Relaxed point defects in CuC2N3 (Cmcm)

Each is one defect in a periodic cell, named by the atoms that it adds and removes. Nearby atoms may have rearranged, and its site needn't be the most stable one. Unless it was free, the lattice is the bulk crystal's, which may come from another functional.

One N vacancy (C36Cu18N53, charge +1), loosely relaxed in r2SCAN+rVV10:
107
Lattice="5.0557 -8.6858 0 -5.0557 -8.6858 0 0 0 -15.6106" pbc="T T T"
Cu 0.001 -11.576 -15.601
Cu -0.006 -17.359 -15.369
N -1.653 -13.774 -13.96
N 1.656 -13.771 -13.965
N -3.358 -10.9 -13.994
N 3.36 -10.895 -13.989
N 0.001 -10.828 -13.964
N -1.762 -7.977 -13.974
N 1.773 -7.974 -13.97
N 0.001 -5.101 -13.964
N -0.005 -16.876 -13.572
C -1.65 -13.393 -12.853
C 1.65 -13.392 -12.857
C -3.283 -10.595 -12.866
C 3.283 -10.592 -12.86
C 0 -10.45 -12.853
C -1.793 -7.609 -12.862
C 1.796 -7.607 -12.857
C -0.001 -4.722 -12.856
C -0.001 -16.806 -12.396
N -1.631 -12.815 -11.707
N 1.625 -12.816 -11.71
N -3.206 -10.044 -11.711
N 3.203 -10.042 -11.705
N -0.002 -9.871 -11.706
N -1.876 -7.038 -11.712
N 1.871 -7.037 -11.706
N -0.004 -4.137 -11.709
C 0.002 -16.808 -11.022
C -1.654 -13.389 -10.558
C 1.65 -13.392 -10.562
C -3.285 -10.591 -10.555
C 3.283 -10.592 -10.55
C -0.001 -10.451 -10.559
C -1.798 -7.607 -10.561
C 1.791 -7.608 -10.556
C -0.002 -4.722 -10.562
N 0.006 -16.883 -9.847
N 1.655 -13.77 -9.454
N -0.001 -5.1 -9.453
N -1.659 -13.765 -9.449
N -3.361 -10.891 -9.425
N 3.36 -10.897 -9.422
N 0.001 -10.828 -9.449
N -1.772 -7.974 -9.448
N 1.762 -7.975 -9.444
Cu -5.046 -8.671 -8.044
Cu -1.71 -14.397 -7.781
Cu 1.699 -14.404 -7.782
Cu -3.376 -11.56 -7.772
Cu -0.001 -11.577 -7.813
Cu 3.365 -11.578 -7.771
Cu -1.709 -8.667 -7.792
Cu 1.672 -8.674 -7.788
Cu -0.001 -5.784 -7.793
N 0 -12.286 -6.164
N -1.704 -9.405 -6.159
N 1.695 -9.408 -6.152
N -0.002 -6.533 -6.16
N -3.341 -6.442 -6.155
N 3.339 -6.442 -6.16
N 0.006 -0.531 -6.236
N -1.653 -3.595 -6.139
N 1.649 -3.588 -6.148
C 0.001 -12.653 -5.051
C -1.697 -9.784 -5.051
C 3.325 -6.814 -5.051
C 0.004 -0.809 -5.088
C 1.695 -9.786 -5.042
C 0 -6.905 -5.049
C -3.323 -6.814 -5.046
C -1.65 -3.985 -5.036
C 1.65 -3.983 -5.047
N 0.004 -13.228 -3.902
N -1.687 -10.366 -3.906
N 1.694 -10.366 -3.897
N 0.003 -7.48 -3.902
N -3.299 -7.391 -3.901
N 3.308 -7.391 -3.907
N -1.638 -4.575 -3.898
N 1.645 -4.577 -3.91
N 0.003 -1.3 -3.901
C 0.001 -12.653 -2.754
C -1.693 -9.786 -2.761
C 1.7 -9.784 -2.753
C 0.001 -6.905 -2.754
C -3.323 -6.814 -2.757
C 3.327 -6.815 -2.762
C -1.649 -3.984 -2.76
C 1.652 -3.988 -2.771
C -0.001 -0.806 -2.715
N -1.697 -9.409 -1.652
N 3.341 -6.444 -1.652
N -1.652 -3.591 -1.658
N 1.652 -3.598 -1.669
N 0 -12.285 -1.641
N 1.704 -9.404 -1.645
N 0.001 -6.533 -1.643
N -3.341 -6.442 -1.647
N -0.005 -0.526 -1.567
Cu -1.697 -14.41 -0.022
Cu 1.702 -14.401 -0.025
Cu -3.367 -11.579 -0.036
Cu 3.366 -11.572 -0.029
Cu -1.675 -8.674 -0.017
Cu 1.71 -8.666 -0.013
Cu 0 -5.785 -0.012

One N vacancy (C36Cu18N53, charge -1), loosely relaxed in r2SCAN+rVV10:
107
Lattice="5.0557 -8.6858 0 -5.0557 -8.6858 0 0 0 -15.6106" pbc="T T T"
Cu -0.015 -11.622 -15.582
Cu 1.8 -8.692 -15.57
Cu 0.083 -5.819 -15.593
Cu -1.626 -14.563 -15.476
N 0.083 -16.716 -14.091
N 1.85 -13.581 -14.115
N -3.351 -10.897 -13.961
N -0.009 -10.874 -13.952
N 3.429 -10.814 -13.984
N -1.537 -7.95 -13.978
N 0.069 -5.077 -13.96
N 1.79 -7.96 -13.936
N -1.642 -13.798 -13.844
C 0.509 -16.122 -13.166
C 1.748 -13.33 -12.974
C -3.336 -10.507 -12.856
C 3.38 -10.465 -12.865
C -1.619 -7.578 -12.87
C 0.033 -4.7 -12.852
C -0.004 -10.497 -12.843
C 1.732 -7.589 -12.826
C -1.643 -13.445 -12.727
N 1.636 -12.841 -11.797
N -3.289 -9.933 -11.716
N -0.001 -9.916 -11.699
N 3.296 -9.925 -11.711
N -1.641 -7.011 -11.721
N 1.622 -7.014 -11.686
N -0.004 -4.12 -11.707
N -1.639 -12.85 -11.591
C 1.657 -13.424 -10.655
C -3.38 -10.464 -10.558
C 0.001 -10.491 -10.553
C 3.339 -10.493 -10.567
C -1.742 -7.586 -10.581
C -0.034 -4.7 -10.562
C 1.617 -7.58 -10.536
C -1.753 -13.328 -10.409
C -0.49 -16.019 -10.323
N 1.67 -13.77 -9.536
N 3.352 -10.877 -9.46
N -1.795 -7.958 -9.471
N -0.065 -5.076 -9.454
N -0.091 -16.665 -9.421
N 0.004 -10.863 -9.442
N -3.436 -10.803 -9.436
N 1.551 -7.95 -9.427
N -1.864 -13.557 -9.264
Cu 1.612 -14.567 -7.916
Cu 0.085 -0.157 -7.874
Cu -0.002 -11.587 -7.802
Cu 3.36 -11.579 -7.809
Cu -1.816 -8.69 -7.833
Cu 1.602 -8.683 -7.785
Cu -0.077 -5.823 -7.821
Cu 1.637 -2.835 -7.786
Cu 3.243 -5.733 -7.687
N 0.001 -12.295 -6.152
N -1.73 -9.394 -6.176
N -3.41 -6.523 -6.231
N -0.049 -6.514 -6.162
N -1.698 -3.623 -6.165
N 1.663 -3.604 -6.159
N 0.059 -0.807 -6.212
N 1.656 -9.384 -6.131
N 3.31 -6.506 -6.071
C -1.705 -9.764 -5.064
C -3.399 -6.89 -5.118
C -1.692 -3.996 -5.054
C 1.673 -3.985 -5.051
C 0.027 -1.164 -5.097
C 0.003 -12.669 -5.042
C 1.675 -9.762 -5.022
C -0.022 -6.88 -5.05
C 3.353 -6.883 -4.963
N -3.388 -7.466 -3.968
N 0.008 -1.751 -3.955
N 0.005 -13.248 -3.894
N -1.677 -10.341 -3.915
N 1.692 -10.343 -3.875
N 0.007 -7.455 -3.901
N -1.688 -4.574 -3.906
N 1.695 -4.573 -3.908
N 3.398 -7.463 -3.815
C -1.666 -9.76 -2.768
C -3.352 -6.889 -2.819
C 0.029 -6.878 -2.753
C -1.673 -3.987 -2.762
C 1.688 -3.995 -2.759
C -0.028 -1.178 -2.807
C -0.002 -12.672 -2.746
C 1.707 -9.766 -2.726
C 3.407 -6.89 -2.664
N -1.647 -9.383 -1.659
N -3.317 -6.515 -1.71
N -1.664 -3.605 -1.654
N -0.071 -0.836 -1.688
N -0.007 -12.301 -1.635
N 1.723 -9.396 -1.615
N 0.051 -6.511 -1.641
N 1.686 -3.623 -1.649
N 3.419 -6.526 -1.55
Cu -3.231 -5.728 -0.096
Cu 4.953 -8.858 -0.039
Cu -1.603 -8.686 -0.005
Cu 1.687 -2.905 -0.002
Cu -1.631 -2.829 -0.029

One Cu vacancy (C36Cu17N54, charge -1), loosely relaxed in r2SCAN+rVV10:
107
Lattice="5.0557 -8.6858 0 -5.0557 -8.6858 0 0 0 -15.6106" pbc="T T T"
Cu -1.693 -8.684 -15.608
Cu -0.001 -11.582 -15.475
Cu 1.454 -14.855 -15.336
Cu 3.589 -6.179 -15.334
N -0.008 -16.161 -14.179
N -3.437 -10.687 -14.143
N 3.432 -10.687 -14.144
N -0.002 -5.078 -14.097
N -1.664 -7.954 -13.964
N 1.658 -7.954 -13.97
N -1.715 -13.758 -13.876
N 1.715 -13.763 -13.87
N -0.003 -10.871 -13.826
C -0.005 -16.134 -12.992
C -3.403 -10.419 -13.002
C 3.393 -10.417 -13.004
C -0.005 -4.686 -12.994
C -1.669 -7.59 -12.85
C 1.661 -7.591 -12.857
C -1.723 -13.378 -12.768
C 1.715 -13.381 -12.762
C -0.006 -10.503 -12.715
N -0.003 -15.788 -11.752
N -3.356 -9.916 -11.815
N 3.337 -9.914 -11.818
N -0.01 -4.097 -11.85
N -1.669 -7.016 -11.7
N 1.656 -7.017 -11.707
N -1.745 -12.805 -11.609
N 1.725 -12.807 -11.604
N -0.01 -9.93 -11.562
C -3.37 -10.502 -10.677
C 3.361 -10.5 -10.679
C -0.003 -4.66 -10.698
C -0.002 -16.403 -10.635
C -1.698 -7.597 -10.556
C 1.691 -7.597 -10.563
C -1.695 -13.414 -10.48
C 1.686 -13.415 -10.474
C -0.007 -10.519 -10.421
N -3.377 -10.856 -9.558
N 3.373 -10.855 -9.561
N 0.001 -5.015 -9.581
N -0.001 -16.771 -9.518
N 1.721 -7.971 -9.453
N -1.658 -13.823 -9.38
N 1.655 -13.823 -9.374
N -1.724 -7.971 -9.446
N -0.004 -10.9 -9.313
Cu 0.014 -5.722 -7.93
Cu -1.633 -2.829 -7.887
Cu 1.637 -2.831 -7.885
Cu -1.799 -8.685 -7.801
Cu 1.799 -8.686 -7.81
Cu 0 -0.002 -7.808
Cu -1.638 -14.538 -7.727
Cu 1.632 -14.544 -7.723
Cu -0.01 -11.648 -7.678
N 0.005 -6.472 -6.297
N -1.721 -9.401 -6.157
N 1.724 -9.401 -6.165
N -1.655 -3.549 -6.235
N 1.658 -3.549 -6.233
N 3.378 -6.516 -6.054
N 0.002 -0.599 -6.096
N 0.001 -12.357 -6.029
N -3.373 -6.517 -6.049
C 0.007 -6.854 -5.189
C 1.699 -9.774 -5.055
C -1.687 -3.957 -5.136
C 1.695 -3.957 -5.133
C -1.691 -9.775 -5.048
C 0.004 -0.968 -4.98
C 0.004 -12.712 -4.911
C -3.361 -6.872 -4.93
C 3.371 -6.871 -4.935
N 0.01 -7.442 -4.048
N -1.726 -4.566 -4.006
N 1.744 -4.566 -4.004
N -1.655 -10.355 -3.904
N 1.671 -10.355 -3.912
N 0.009 -1.581 -3.861
N 0.009 -13.275 -3.759
N -3.337 -7.457 -3.792
N 3.356 -7.456 -3.797
C 0.005 -6.869 -2.895
C -1.661 -9.781 -2.754
C 1.669 -9.781 -2.762
C -1.715 -3.992 -2.847
C 1.723 -3.993 -2.846
C 0.004 -12.685 -2.615
C -3.393 -6.956 -2.605
C 3.404 -6.954 -2.61
C 0.004 -1.238 -2.621
N 0.002 -6.501 -1.784
N -1.715 -3.611 -1.739
N 1.716 -3.613 -1.737
N -1.66 -9.418 -1.64
N 1.662 -9.418 -1.648
N 0.001 -12.293 -1.513
N -3.432 -6.686 -1.465
N 3.439 -6.685 -1.469
N 0.002 -1.211 -1.433
Cu -3.589 -11.194 -0.278
Cu 3.592 -11.196 -0.277
Cu -0.001 -5.789 -0.135
Cu 1.695 -8.687 -0.004

One interstitial N atom (C36Cu18N55, charge +1), loosely relaxed in r2SCAN+rVV10:
109
Lattice="5.0557 -8.6858 0 -5.0557 -8.6858 0 0 0 -15.6106" pbc="T T T"
Cu -1.687 -14.32 -15.477
Cu -3.322 -11.525 -15.526
Cu -0.044 -11.522 -15.539
Cu 1.713 -8.734 -15.422
Cu 5.032 -8.722 -15.414
N 3.373 -9.619 -14.66
N 3.377 -11.058 -14.43
N 1.754 -13.707 -14.074
N -0.078 -5.029 -14.075
N -1.687 -8.031 -14.037
N 0.244 -16.495 -13.859
N -3.439 -10.806 -13.882
N 0.067 -10.808 -13.891
N 1.44 -7.809 -13.877
N -1.69 -13.657 -13.811
C 3.37 -10.215 -13.404
C 1.702 -13.377 -12.947
C -1.693 -7.634 -12.935
C -0.03 -4.696 -12.948
C -3.426 -10.463 -12.758
C 0.05 -10.463 -12.769
C 0.099 -16.191 -12.733
C -1.691 -13.319 -12.687
C 1.575 -7.505 -12.749
N 3.364 -9.849 -12.18
N 1.639 -12.823 -11.796
N -1.702 -7.027 -11.803
N 0.024 -4.14 -11.798
N -0.041 -15.679 -11.571
N -3.436 -9.905 -11.604
N 0.053 -9.902 -11.615
N 1.705 -6.99 -11.588
N -1.694 -12.77 -11.528
C 3.367 -10.509 -11.063
C 1.677 -13.381 -10.638
C -1.692 -7.574 -10.638
C -0.004 -4.697 -10.64
C -3.426 -10.49 -10.458
C 0.048 -10.485 -10.469
C 1.696 -7.592 -10.451
C -0.023 -16.281 -10.434
C -1.693 -13.357 -10.386
N 3.367 -10.837 -9.939
N 1.697 -13.725 -9.518
N -1.685 -7.913 -9.516
N -0.018 -5.042 -9.52
N 0.052 -10.861 -9.359
N 1.724 -7.994 -9.352
N -0.046 -16.684 -9.335
N -1.692 -13.737 -9.277
N -3.429 -10.867 -9.349
Cu 3.372 -11.46 -8.239
Cu 1.685 -14.431 -7.861
Cu -1.679 -8.609 -7.858
Cu 0.001 -5.751 -7.863
Cu 0.102 -11.58 -7.714
Cu 1.76 -8.684 -7.685
Cu 4.985 -8.681 -7.667
Cu 1.588 -2.894 -7.7
Cu 3.363 -5.78 -7.633
N -1.683 -3.443 -6.553
N -1.682 -9.387 -6.24
N -3.383 -6.492 -6.224
N 0.016 -6.494 -6.226
N 0.064 -12.309 -6.07
N 1.622 -3.628 -6.059
N 1.719 -9.379 -6.029
N 3.369 -6.487 -5.977
N -0.029 -0.694 -6.014
C -1.682 -3.831 -5.443
C -1.681 -9.776 -5.134
C -3.373 -6.874 -5.116
C 0.011 -6.878 -5.118
C 0.046 -12.676 -4.957
C 1.713 -9.747 -4.918
C 3.373 -6.857 -4.865
C 1.642 -3.993 -4.946
C -0.017 -1.062 -4.903
N -1.679 -4.45 -4.326
N -1.678 -10.364 -3.992
N -3.35 -7.462 -3.975
N -0.002 -7.467 -3.978
N 0.035 -13.247 -3.806
N 1.711 -10.33 -3.773
N 1.655 -4.563 -3.795
N -0.004 -1.643 -3.758
N 3.379 -7.43 -3.713
C -1.681 -4.068 -3.108
C -1.681 -9.803 -2.838
C -3.375 -6.925 -2.811
C 0.008 -6.932 -2.813
C 0.004 -12.669 -2.661
C 1.684 -3.985 -2.65
C 1.688 -9.793 -2.612
C 3.372 -6.852 -2.567
C 0.011 -1.105 -2.598
N -1.682 -3.924 -1.941
N -1.683 -9.449 -1.721
N -3.392 -6.598 -1.685
N 0.015 -6.608 -1.686
N -0.025 -12.296 -1.55
N 1.634 -9.45 -1.491
N 3.367 -6.475 -1.456
N 1.714 -3.612 -1.539
N 0.062 -0.76 -1.477
Cu -1.681 -8.764 -0.06
Cu -3.316 -5.82 -0.066
Cu -0.054 -5.836 -0.066
Cu -1.684 -3.681 -0.126

One interstitial N atom (C36Cu18N55, charge -1), loosely relaxed in r2SCAN+rVV10:
109
Lattice="5.0557 -8.6858 0 -5.0557 -8.6858 0 0 0 -15.6106" pbc="T T T"
Cu 3.365 -11.583 -15.583
Cu 1.681 -14.477 -15.528
Cu -4.974 -8.799 -15.52
Cu -1.682 -8.683 -15.541
Cu 1.731 -8.62 -15.513
Cu 3.03 -6.422 -15.505
Cu 0.048 -5.873 -15.502
Cu -3.077 -12.064 -15.349
Cu -0.307 -12.08 -15.347
N -1.669 -13.317 -14.674
N 0.262 -16.796 -13.881
N 1.675 -13.768 -13.879
N 0.068 -10.97 -13.934
N -3.409 -10.889 -13.945
N 3.388 -10.885 -13.935
N -1.658 -7.928 -13.917
N 0.059 -5.07 -13.893
N 1.468 -8.171 -13.798
N 2.987 -6.452 -13.619
C -1.828 -13.822 -13.418
C 2.021 -7.278 -13.063
C 0.238 -16.392 -12.785
C 1.671 -13.395 -12.768
C -3.36 -10.523 -12.832
C 0.009 -10.548 -12.843
C 3.394 -10.498 -12.83
C -1.611 -7.579 -12.802
C 0.031 -4.707 -12.778
N -1.701 -13.129 -12.277
N 1.706 -6.989 -11.752
N 0.239 -15.783 -11.656
N -0.063 -9.962 -11.703
N -3.337 -9.947 -11.679
N 3.425 -9.92 -11.686
N 1.672 -12.817 -11.623
N -1.581 -7.017 -11.647
N -0.014 -4.134 -11.632
C -1.728 -13.572 -11.07
C 1.694 -7.615 -10.668
C -0.032 -10.526 -10.555
C 0.11 -16.32 -10.501
C 1.684 -13.389 -10.475
C -3.316 -10.536 -10.54
C 3.4 -10.481 -10.536
C -1.617 -7.603 -10.508
C 0.039 -4.727 -10.493
N -1.69 -13.779 -9.905
N 1.658 -8.019 -9.551
N 0.011 -16.66 -9.385
N 1.702 -13.758 -9.363
N -3.305 -10.921 -9.433
N -0.019 -10.886 -9.439
N 3.39 -10.843 -9.421
N -1.657 -7.982 -9.4
N 0.061 -5.113 -9.388
Cu -1.745 -14.343 -8.158
Cu 1.659 -8.636 -7.864
Cu -3.297 -11.582 -7.769
Cu -0.039 -11.511 -7.764
Cu 3.355 -11.524 -7.763
Cu -1.654 -8.689 -7.751
Cu 0.121 -5.866 -7.761
Cu 1.677 -14.478 -7.723
Cu 4.976 -8.684 -7.746
N 3.348 -6.249 -6.414
N 1.682 -9.271 -6.175
N 0.013 -12.166 -6.097
N -1.682 -9.368 -6.088
N -3.408 -6.507 -6.077
N 0.036 -6.495 -6.086
N -1.71 -3.578 -6.128
N 1.658 -3.516 -6.092
N -0.068 -0.68 -6.095
C 3.349 -6.584 -5.285
C 1.697 -9.617 -5.054
C 0.034 -12.551 -4.991
C -1.691 -9.747 -4.979
C -3.41 -6.881 -4.967
C -0.007 -6.86 -4.975
C -1.706 -3.964 -5.022
C 1.633 -3.884 -4.979
C -0.054 -1.064 -4.989
N 3.363 -7.153 -4.134
N 0.07 -13.159 -3.863
N 1.715 -10.182 -3.9
N -1.701 -4.552 -3.879
N -0.047 -1.656 -3.851
N -1.7 -10.337 -3.838
N -3.412 -7.46 -3.82
N -0.058 -7.44 -3.83
N 1.611 -4.481 -3.847
C 3.3 -6.717 -2.927
C 0.02 -12.65 -2.682
C -1.694 -9.771 -2.683
C 1.717 -9.636 -2.736
C -3.409 -6.878 -2.674
C -0.05 -6.874 -2.677
C -1.717 -3.974 -2.731
C 1.611 -3.961 -2.667
C -0.024 -1.096 -2.695
N 3.25 -6.518 -1.768
N -1.693 -9.396 -1.575
N 1.724 -9.305 -1.61
N -3.402 -6.5 -1.566
N -0.054 -6.524 -1.56
N -1.733 -3.597 -1.622
N -0.012 -0.736 -1.582
N -0.004 -12.356 -1.548
N 1.606 -3.665 -1.533

One interstitial N atom (C36Cu18N55, charge -3), relaxed in r2SCAN+rVV10:
109
Lattice="5.0557 -8.6858 0 -5.0557 -8.6858 0 0 0 -15.6106" pbc="T T T"
Cu 3.323 -6.511 -15.554
Cu -1.713 -8.567 -15.366
Cu 1.253 -15.039 -15.342
Cu 0.397 -6.351 -15.328
Cu -3.031 -12.16 -15.197
Cu -0.424 -12.163 -15.209
N -0.23 -16.094 -14.449
N -1.721 -13.537 -14.413
N 1.836 -7.418 -14.397
N 1.638 -13.804 -13.951
N 3.35 -10.622 -13.961
N -0.006 -5.098 -13.951
N 0.02 -10.937 -13.853
N -3.451 -10.933 -13.84
N -1.704 -7.924 -13.693
C -0.484 -15.95 -13.193
C -1.703 -13.851 -13.171
C 2.12 -7.241 -13.153
C 1.681 -13.42 -12.843
C 3.34 -10.386 -12.813
C -0.044 -4.728 -12.838
C -3.371 -10.592 -12.719
C -0.038 -10.587 -12.734
N 3.361 -6.601 -12.721
C -1.714 -7.601 -12.57
N 0.386 -16.284 -12.2
N -1.698 -12.987 -12.095
N 1.248 -7.482 -12.13
N 1.743 -12.832 -11.693
N -0.108 -4.15 -11.682
N -0.109 -10.053 -11.567
N 3.317 -9.926 -11.622
N -3.275 -10.071 -11.549
N -1.734 -7.069 -11.403
C 0.116 -16.387 -10.963
C -1.689 -13.452 -10.906
C 1.547 -7.649 -10.909
C 1.676 -13.403 -10.549
C 3.35 -10.534 -10.505
C -0.019 -4.732 -10.544
C -3.309 -10.65 -10.418
C -0.059 -10.624 -10.432
C -1.708 -7.682 -10.284
N 0.054 -16.587 -9.797
N -1.681 -13.731 -9.759
N 1.636 -7.893 -9.752
N 1.64 -13.76 -9.432
N 3.372 -10.94 -9.405
N 0.036 -5.097 -9.431
N -3.327 -11.008 -9.3
N -0.025 -10.978 -9.312
N -1.689 -8.09 -9.184
Cu 0.007 -17.112 -8.072
Cu -1.678 -14.336 -8.067
Cu 1.712 -8.436 -8.037
Cu 1.558 -14.424 -7.764
Cu 0.14 -5.771 -7.764
Cu -1.665 -2.976 -7.767
Cu -3.269 -11.721 -7.656
Cu -0.06 -11.671 -7.657
Cu -1.673 -8.844 -7.56
N 1.722 -9.176 -6.38
N 3.394 -6.302 -6.387
N 0.013 -0.466 -6.409
N -3.386 -6.389 -6.088
N 0.058 -6.409 -6.082
N -1.66 -3.613 -6.097
N 0.012 -12.246 -5.963
N 1.73 -3.588 -5.957
N -1.665 -9.461 -5.878
C 1.712 -9.561 -5.268
C 3.4 -6.695 -5.279
C 0.024 -0.858 -5.301
C -3.335 -6.754 -4.973
C 0.021 -6.768 -4.964
C -1.652 -3.94 -4.972
C 0.046 -12.607 -4.847
C -1.67 -9.804 -4.757
C 1.699 -3.942 -4.839
N 3.422 -7.325 -4.167
N 0.045 -1.474 -4.176
N 1.703 -10.17 -4.14
N -0.013 -7.357 -3.83
N -3.265 -7.345 -3.841
N -1.635 -4.481 -3.81
N 0.107 -13.202 -3.719
N 1.664 -4.533 -3.709
N -1.668 -10.365 -3.605
C 3.376 -6.843 -2.963
C 0.044 -0.983 -2.985
C 1.663 -9.678 -2.949
C -3.327 -6.826 -2.66
C -1.664 -3.842 -2.691
C -0.02 -6.834 -2.65
C 0.01 -12.708 -2.527
C -1.685 -9.758 -2.468
C 1.685 -4.025 -2.52
N 1.625 -9.425 -1.804
N 3.342 -6.6 -1.816
N 0.051 -0.729 -1.839
N -1.685 -3.373 -1.621
N -0.028 -6.556 -1.511
N -3.369 -6.546 -1.523
N -0.06 -12.435 -1.39
N -1.7 -9.341 -1.377
N 1.698 -3.744 -1.384
Cu -0.044 -17.275 -0.226
Cu 1.721 -8.582 -0.199
Cu 3.357 -11.184 -0.047

One interstitial N atom (C36Cu18N55, charge -2, atomic moments summing to 0.9 μB), loosely relaxed in r2SCAN+rVV10:
109
Lattice="5.0557 -8.6858 0 -5.0557 -8.6858 0 0 0 -15.6106" pbc="T T T"
Cu 3.333 -6.332 -15.521
Cu -1.693 -8.563 -15.37
Cu 1.324 -14.95 -15.345
Cu 0.303 -6.274 -15.338
Cu -0.381 -12.266 -15.173
Cu 2.044 -3.628 -15.172
N -0.252 -16.02 -14.506
N 1.848 -7.349 -14.444
N -1.7 -13.522 -14.327
N 3.338 -10.623 -13.981
N 1.65 -13.776 -13.918
N -3.439 -10.966 -13.889
N 0.018 -10.957 -13.861
N -0.016 -5.076 -13.93
N -1.702 -7.909 -13.703
C -0.48 -15.943 -13.234
C 2.106 -7.239 -13.186
C -1.698 -13.877 -13.071
C 1.69 -13.4 -12.807
C -3.36 -10.625 -12.766
C 3.333 -10.39 -12.832
C -0.058 -4.707 -12.816
C -0.042 -10.605 -12.741
N 3.365 -6.599 -12.711
C -1.712 -7.598 -12.576
N 0.373 -16.352 -12.27
N 1.263 -7.559 -12.179
N -1.708 -13.005 -12.027
N 1.741 -12.817 -11.657
N -0.116 -4.13 -11.664
N -3.262 -10.102 -11.6
N -0.116 -10.071 -11.577
N 3.32 -9.933 -11.641
N -1.733 -7.073 -11.406
C 0.119 -16.445 -11.024
C 1.557 -7.699 -10.946
C -1.698 -13.467 -10.83
C 1.68 -13.401 -10.517
C -3.313 -10.657 -10.456
C 3.351 -10.534 -10.521
C -0.028 -4.718 -10.527
C -0.061 -10.632 -10.436
C -1.707 -7.688 -10.287
N 0.071 -16.63 -9.856
N 1.632 -7.921 -9.786
N -1.689 -13.745 -9.688
N 1.64 -13.777 -9.408
N 3.373 -10.928 -9.416
N 0.031 -5.096 -9.42
N -3.338 -10.994 -9.332
N -0.03 -10.979 -9.315
N -1.691 -8.096 -9.187
Cu 0.033 -17.139 -8.117
Cu 1.701 -8.452 -8.058
Cu -1.679 -14.325 -7.993
Cu 0.111 -5.776 -7.76
Cu -1.657 -2.974 -7.784
Cu 1.588 -14.461 -7.75
Cu -3.299 -11.66 -7.666
Cu -0.059 -11.647 -7.649
Cu -1.674 -8.831 -7.553
N 1.722 -9.162 -6.381
N 0.022 -0.469 -6.436
N 3.394 -6.295 -6.323
N -3.372 -6.409 -6.074
N 0.052 -6.409 -6.08
N -1.655 -3.605 -6.115
N 0.014 -12.239 -5.959
N 1.722 -3.553 -5.97
N -1.663 -9.456 -5.874
C 1.706 -9.548 -5.27
C 0.036 -0.85 -5.323
C 3.4 -6.705 -5.225
C -3.32 -6.771 -4.96
C 0.014 -6.77 -4.965
C -1.651 -3.937 -4.992
C 1.689 -3.912 -4.854
C 0.052 -12.599 -4.844
C -1.665 -9.805 -4.756
N 0.048 -1.452 -4.19
N 1.7 -10.153 -4.138
N 3.415 -7.346 -4.116
N -3.259 -7.356 -3.824
N -0.015 -7.358 -3.829
N -1.64 -4.48 -3.831
N 0.116 -13.194 -3.714
N 1.651 -4.508 -3.724
N -1.663 -10.371 -3.604
C 0.075 -0.968 -2.997
C 1.632 -9.667 -2.948
C 3.375 -6.872 -2.92
C -3.312 -6.824 -2.651
C -0.032 -6.828 -2.654
C -1.675 -3.842 -2.712
C 0.028 -12.708 -2.522
C -1.678 -9.769 -2.466
C 1.665 -4.017 -2.531
N 0.101 -0.712 -1.851
N 1.577 -9.41 -1.803
N 3.344 -6.61 -1.779
N -1.701 -3.379 -1.64
N -3.352 -6.532 -1.517
N -0.043 -6.543 -1.517
N -0.027 -12.447 -1.381
N -1.692 -9.356 -1.373
N 1.665 -3.753 -1.389
Cu -4.97 -8.552 -0.236
Cu 1.551 -8.563 -0.192
Cu 3.349 -11.23 -0.05
